Relaxed structures: Fm-3m CdF2(110) on P4mm PbTiO3(100)

3 cells of CdF2(110) on 4 of PbTiO3(100), with [1-10] along [010]; the film is strained by +2.5% and +2.4% in the plane and −2.5% along its normal. The learned potential PET-MAD placed the film on the substrate, for up to three pairs of terminations. DFT then relaxed up to 6 Å on each side of the interface, with the rest of the substrate held and the rest of the film rigid, and the same atoms of each slab alone.

The interface (30 Cd, 60 F, 60 O, 20 Pb and 20 Ti atoms), relaxed in r2SCAN+rVV10:
190
Lattice="3.8953 0 0 0 16.5318 0 0 0 50.4" pbc="T T F"
O 1.945 2.581 7.079
Pb 0.01 3.959 7.09
O 1.945 6.714 7.079
Pb 0.01 8.092 7.09
O 1.945 10.847 7.079
Pb 0.01 12.225 7.09
O 1.945 14.98 7.079
Pb 0.01 16.358 7.09
O 1.941 0.439 8.939
Ti 1.952 2.214 8.926
O 1.941 4.572 8.939
Ti 1.952 6.347 8.926
O 1.941 8.704 8.939
Ti 1.952 10.479 8.926
O 1.941 12.838 8.939
Ti 1.952 14.613 8.926
O 3.893 2.579 8.958
O 3.893 6.712 8.958
O 3.893 10.844 8.958
O 3.893 14.977 8.958
O 1.944 2.558 10.931
O 1.944 6.691 10.931
O 1.944 10.824 10.931
O 1.944 14.957 10.931
Pb 0.008 4.118 10.954
Pb 0.008 8.251 10.954
Pb 0.008 12.384 10.954
Pb 0.008 16.517 10.954
O 1.948 0.443 12.864
Ti 1.948 2.231 12.864
O 0 2.542 12.864
O 1.948 4.576 12.864
Ti 1.948 6.364 12.864
O 0 6.676 12.864
O 1.948 8.709 12.864
Ti 1.948 10.496 12.864
O 0 10.808 12.864
O 1.948 12.842 12.864
Ti 1.948 14.629 12.864
O 0 14.941 12.864
Pb 0 0.016 14.812
O 1.948 2.542 14.812
Pb 0 4.149 14.812
O 1.948 6.676 14.812
Pb 0 8.282 14.812
O 1.948 10.808 14.812
Pb 0 12.415 14.812
O 1.948 14.941 14.812
O 1.948 0.443 16.76
Ti 1.948 2.231 16.76
O 0 2.542 16.76
O 1.948 4.576 16.76
Ti 1.948 6.364 16.76
O 0 6.676 16.76
O 1.948 8.709 16.76
Ti 1.948 10.496 16.76
O 0 10.808 16.76
O 1.948 12.842 16.76
Ti 1.948 14.629 16.76
O 0 14.941 16.76
Pb 0 0.016 18.707
O 1.948 2.542 18.707
Pb 0 4.149 18.707
O 1.948 6.676 18.707
Pb 0 8.282 18.707
O 1.948 10.808 18.707
Pb 0 12.415 18.707
O 1.948 14.941 18.707
O 1.948 0.419 20.614
Ti 1.948 2.171 20.612
O 0 2.536 20.62
O 1.948 4.627 20.67
Ti 1.948 6.421 20.652
O 0 6.674 20.679
O 1.948 8.707 20.662
Ti 1.948 10.483 20.656
O 0 10.801 20.651
O 1.948 12.864 20.656
Ti 1.949 14.646 20.653
O 0 14.932 20.651
O 1.948 2.5 22.539
Pb 0.001 4.189 22.451
O 1.948 10.823 22.605
Pb 0.001 12.499 22.595
O 1.948 14.933 22.635
O 1.948 6.659 22.651
Pb 0.001 0.056 22.769
Pb 0.001 8.351 22.802
O 1.948 4.466 24.246
O 1.948 0.492 24.388
Ti 1.948 2.281 24.416
O 1.948 8.846 24.423
O 1.948 12.883 24.369
Ti 1.948 6.165 24.47
Ti 1.948 10.592 24.508
Ti 1.948 14.646 24.527
O 0 2.378 24.619
O 0.001 6.629 24.684
O 0.001 10.968 24.683
O 0 14.898 24.688
F 1.948 2.819 26.427
Cd 0.001 12.625 26.409
F 1.949 5.889 26.501
F 1.948 11.202 26.498
F 1.948 14.099 26.562
Cd 0.001 1.373 26.715
Cd 0.001 7.345 26.81
F 1.949 0.269 26.929
F 1.949 8.415 26.974
Cd 1.95 4.335 28.332
F 0.002 2.984 28.37
F 0.002 5.71 28.403
F 0.003 11.291 28.376
F 0.003 13.931 28.382
Cd 1.951 9.946 28.533
Cd 1.95 15.317 28.534
F 0.003 0.117 28.63
F 0.003 8.624 28.669
F 1.951 2.985 30.245
Cd 0.003 1.612 30.322
F 1.95 5.709 30.256
Cd 0.002 7.087 30.336
F 1.95 11.288 30.32
Cd 0.002 12.623 30.287
F 1.95 13.959 30.32
F 1.951 0.259 30.375
F 1.95 8.443 30.379
F 0.002 0.206 32.156
F 0.002 2.985 32.154
Cd 1.949 4.351 32.154
F 0.002 5.716 32.156
F 0.002 8.495 32.154
Cd 1.949 9.861 32.154
F 0.002 11.227 32.156
F 0.002 14.006 32.154
Cd 1.949 15.372 32.154
F 1.949 0.229 34.007
Cd 0.001 1.596 34.007
F 1.949 2.961 34.009
F 1.949 5.74 34.007
Cd 0.001 7.106 34.007
F 1.949 8.472 34.009
F 1.949 11.251 34.007
Cd 0.001 12.617 34.007
F 1.949 13.982 34.009
F 0.002 0.206 35.862
F 0.002 2.985 35.86
Cd 1.949 4.351 35.86
F 0.002 5.716 35.862
F 0.002 8.495 35.86
Cd 1.949 9.861 35.86
F 0.002 11.227 35.862
F 0.002 14.006 35.86
Cd 1.949 15.372 35.86
F 1.949 0.229 37.713
Cd 0.001 1.596 37.713
F 1.949 2.961 37.715
F 1.949 5.74 37.713
Cd 0.001 7.106 37.713
F 1.949 8.472 37.715
F 1.949 11.251 37.713
Cd 0.001 12.617 37.713
F 1.949 13.982 37.715
Cd 1.948 4.352 39.529
Cd 1.948 9.863 39.529
Cd 1.948 15.373 39.529
F 0.001 0.206 39.566
F 0.001 2.982 39.566
F 0.001 5.717 39.566
F 0.001 8.493 39.566
F 0.001 11.228 39.566
F 0.001 14.004 39.566
F 1.946 0.266 41.36
F 1.951 2.926 41.361
F 1.946 5.777 41.36
F 1.951 8.437 41.361
F 1.946 11.287 41.36
F 1.951 13.947 41.361
Cd 0.001 1.596 41.5
Cd 0.001 7.107 41.5
Cd 0.001 12.618 41.5
Cd 1.951 4.353 43.085
Cd 1.951 9.863 43.085
Cd 1.951 15.374 43.085
F 3.893 0.118 43.28
F 0.006 3.077 43.276
F 3.893 5.629 43.28
F 0.006 8.588 43.276
F 3.893 11.14 43.28
F 0.006 14.098 43.276

The strained slab of Fm-3m CdF2(110) alone (30 Cd and 60 F atoms), relaxed in r2SCAN+rVV10:
90
Lattice="3.8953 0 0 0 16.5318 0 0 0 30.24" pbc="T T F"
F 1.957 0.322 6.795
F 1.951 2.871 6.794
F 1.956 5.832 6.795
F 1.952 8.38 6.795
F 1.957 11.344 6.795
F 1.952 13.891 6.794
Cd 0.007 1.596 6.976
Cd 0.006 7.106 6.977
Cd 0.007 12.617 6.976
Cd 1.954 4.351 8.572
Cd 1.954 9.861 8.572
Cd 1.954 15.372 8.572
F 0.008 0.174 8.695
F 0.004 3.018 8.695
F 0.008 5.684 8.695
F 0.004 8.528 8.694
F 0.008 11.195 8.695
F 0.005 14.038 8.695
F 1.953 0.229 10.489
Cd 0.005 1.596 10.529
F 1.953 2.962 10.489
F 1.954 5.739 10.489
Cd 0.006 7.106 10.529
F 1.954 8.473 10.489
F 1.953 11.25 10.489
Cd 0.005 12.617 10.529
F 1.953 13.983 10.489
F 0.004 0.206 12.342
F 0.005 2.985 12.341
Cd 1.952 4.351 12.341
F 0.004 5.717 12.342
F 0.005 8.495 12.341
Cd 1.952 9.862 12.341
F 0.004 11.227 12.342
F 0.005 14.006 12.341
Cd 1.952 15.372 12.341
F 1.952 0.23 14.194
Cd 0.004 1.596 14.194
F 1.952 2.961 14.195
F 1.952 5.74 14.194
Cd 0.004 7.106 14.194
F 1.952 8.472 14.195
F 1.952 11.251 14.194
Cd 0.004 12.617 14.194
F 1.952 13.982 14.195
F 0.004 0.206 16.049
F 0.005 2.985 16.047
Cd 1.952 4.351 16.047
F 0.004 5.717 16.049
F 0.005 8.495 16.047
Cd 1.952 9.862 16.047
F 0.004 11.227 16.049
F 0.005 14.006 16.047
Cd 1.952 15.372 16.047
F 1.952 0.23 17.9
Cd 0.004 1.596 17.9
F 1.952 2.961 17.902
F 1.952 5.74 17.9
Cd 0.004 7.106 17.9
F 1.952 8.472 17.902
F 1.952 11.251 17.9
Cd 0.004 12.617 17.9
F 1.952 13.982 17.902
Cd 1.951 4.352 19.716
Cd 1.951 9.863 19.716
Cd 1.951 15.373 19.716
F 0.004 0.207 19.752
F 0.004 2.983 19.752
F 0.004 5.717 19.752
F 0.004 8.493 19.752
F 0.004 11.228 19.752
F 0.004 14.004 19.752
F 1.949 0.266 21.546
F 1.954 2.926 21.548
F 1.949 5.777 21.546
F 1.954 8.437 21.548
F 1.949 11.287 21.546
F 1.954 13.947 21.548
Cd 0.004 1.597 21.687
Cd 0.004 7.107 21.687
Cd 0.004 12.618 21.687
Cd 1.954 4.353 23.271
Cd 1.954 9.863 23.271
Cd 1.954 15.374 23.271
F 0.001 0.119 23.466
F 0.009 3.078 23.463
F 0.001 5.629 23.466
F 0.009 8.588 23.463
F 0.001 11.14 23.466
F 0.009 14.099 23.463

The interface (30 Cd, 60 F, 60 O, 20 Pb and 20 Ti atoms), relaxed in r2SCAN+rVV10:
190
Lattice="3.8953 0 0 0 16.5318 0 0 0 50.4" pbc="T T F"
O 0.003 2.51 6.929
O 0.003 6.643 6.929
O 0.003 10.776 6.929
O 0.003 14.909 6.929
O 1.948 0.468 7.039
O 1.948 4.601 7.039
O 1.948 8.734 7.039
O 1.948 12.867 7.039
Ti 1.946 2.236 7.118
Ti 1.946 6.369 7.118
Ti 1.946 10.502 7.118
Ti 1.946 14.635 7.118
Pb 0 0.076 8.782
Pb 0 4.209 8.782
Pb 0 8.342 8.782
Pb 0 12.475 8.782
O 1.948 2.512 8.927
O 1.948 6.645 8.927
O 1.948 10.778 8.927
O 1.948 14.911 8.927
O 1.946 0.462 10.893
Ti 1.941 2.227 10.913
O 0.001 2.549 10.89
O 1.946 4.594 10.893
Ti 1.941 6.36 10.913
O 0.001 6.682 10.89
O 1.946 8.727 10.893
Ti 1.941 10.492 10.913
O 0.001 10.815 10.89
O 1.946 12.86 10.893
Ti 1.941 14.626 10.913
O 0.001 14.948 10.89
Pb 0 0.016 12.827
O 1.948 2.542 12.827
Pb 0 4.149 12.827
O 1.948 6.676 12.827
Pb 0 8.282 12.827
O 1.948 10.808 12.827
Pb 0 12.415 12.827
O 1.948 14.941 12.827
O 1.948 0.443 14.774
Ti 1.948 2.231 14.774
O 0 2.542 14.774
O 1.948 4.576 14.774
Ti 1.948 6.364 14.774
O 0 6.676 14.774
O 1.948 8.709 14.774
Ti 1.948 10.496 14.774
O 0 10.808 14.774
O 1.948 12.842 14.774
Ti 1.948 14.629 14.774
O 0 14.941 14.774
Pb 0 0.016 16.722
O 1.948 2.542 16.722
Pb 0 4.149 16.722
O 1.948 6.676 16.722
Pb 0 8.282 16.722
O 1.948 10.808 16.722
Pb 0 12.415 16.722
O 1.948 14.941 16.722
O 1.948 0.443 18.67
Ti 1.948 2.231 18.67
O 0 2.542 18.67
O 1.948 4.576 18.67
Ti 1.948 6.364 18.67
O 0 6.676 18.67
O 1.948 8.709 18.67
Ti 1.948 10.496 18.67
O 0 10.808 18.67
O 1.948 12.842 18.67
Ti 1.948 14.629 18.67
O 0 14.941 18.67
Pb 0 0.038 20.516
O 1.948 14.989 20.543
O 1.948 2.581 20.617
Pb 0 4.148 20.633
O 1.948 10.788 20.625
Pb 0 12.374 20.552
O 1.948 6.645 20.673
Pb 0 8.208 20.669
O 1.948 0.407 22.444
O 1.948 12.85 22.45
O 0 14.923 22.432
Ti 1.948 14.637 22.469
Ti 1.948 2.167 22.575
O 0 2.475 22.564
O 0 6.681 22.65
Ti 1.948 10.57 22.629
O 0.001 10.85 22.584
O 1.948 4.528 22.73
Ti 1.948 6.3 22.733
O 1.948 8.786 22.707
Pb 0.001 12.591 24.274
O 1.947 14.984 24.335
Pb 0 16.367 24.301
Pb 0.001 8.343 24.477
O 1.949 11.107 24.541
O 1.949 2.269 24.557
Pb 0.001 3.722 24.644
O 1.948 6.742 24.614
F 3.89 2.233 26.727
Cd 1.944 0.956 26.763
Cd 1.949 6.271 26.799
F 0 7.566 26.812
F 0.005 10.295 26.754
Cd 1.952 11.547 26.795
F 0.007 12.947 26.778
F 3.891 16.109 26.767
F 0.002 4.972 26.864
Cd 0.001 14.508 28.487
F 1.95 15.927 28.533
F 1.948 2.19 28.62
Cd 0.001 3.546 28.647
F 1.948 4.875 28.641
F 1.957 7.642 28.629
Cd 0.007 8.995 28.617
F 1.947 13.139 28.552
F 1.955 10.329 28.667
Cd 1.949 0.716 30.429
F 0.002 2.093 30.437
Cd 1.949 11.796 30.439
F 0.002 13.154 30.415
F 0.002 15.901 30.395
F 0.003 4.912 30.47
Cd 1.95 6.269 30.463
F 0.001 7.618 30.455
F 0 10.427 30.454
F 1.95 2.136 32.279
Cd 0.002 3.502 32.279
F 1.95 4.867 32.28
F 1.95 7.646 32.279
Cd 0.002 9.012 32.279
F 1.95 10.378 32.28
F 1.95 13.157 32.279
Cd 0.002 14.523 32.279
F 1.95 15.889 32.28
Cd 1.949 0.747 34.132
F 0.002 2.112 34.133
F 0.002 4.891 34.132
Cd 1.949 6.257 34.132
F 0.002 7.623 34.133
F 0.002 10.402 34.132
Cd 1.949 11.768 34.132
F 0.002 13.133 34.133
F 0.002 15.912 34.132
F 1.95 2.136 35.985
Cd 0.002 3.502 35.985
F 1.95 4.867 35.986
F 1.95 7.646 35.985
Cd 0.002 9.012 35.985
F 1.95 10.378 35.986
F 1.95 13.157 35.985
Cd 0.002 14.523 35.985
F 1.95 15.889 35.986
Cd 1.949 0.747 37.838
F 0.002 2.112 37.839
F 0.002 4.891 37.838
Cd 1.949 6.257 37.838
F 0.002 7.623 37.839
F 0.002 10.402 37.838
Cd 1.949 11.768 37.838
F 0.002 13.133 37.839
F 0.002 15.912 37.838
F 1.949 2.134 39.69
Cd 0.001 3.503 39.654
F 1.949 4.868 39.69
F 1.949 7.644 39.69
Cd 0.001 9.014 39.654
F 1.949 10.379 39.69
F 1.949 13.155 39.69
Cd 0.001 14.524 39.654
F 1.949 15.889 39.69
F 0.004 2.077 41.486
F 3.894 4.928 41.484
F 0.004 7.588 41.486
F 3.894 10.438 41.484
F 0.004 13.098 41.486
F 3.894 15.949 41.484
Cd 1.949 0.747 41.625
Cd 1.949 6.258 41.625
Cd 1.949 11.769 41.625
Cd 0.003 3.504 43.209
Cd 0.003 9.014 43.209
Cd 0.003 14.525 43.209
F 1.954 2.228 43.4
F 1.946 4.78 43.404
F 1.954 7.739 43.4
F 1.946 10.291 43.404
F 1.954 13.249 43.4
F 1.946 15.801 43.404
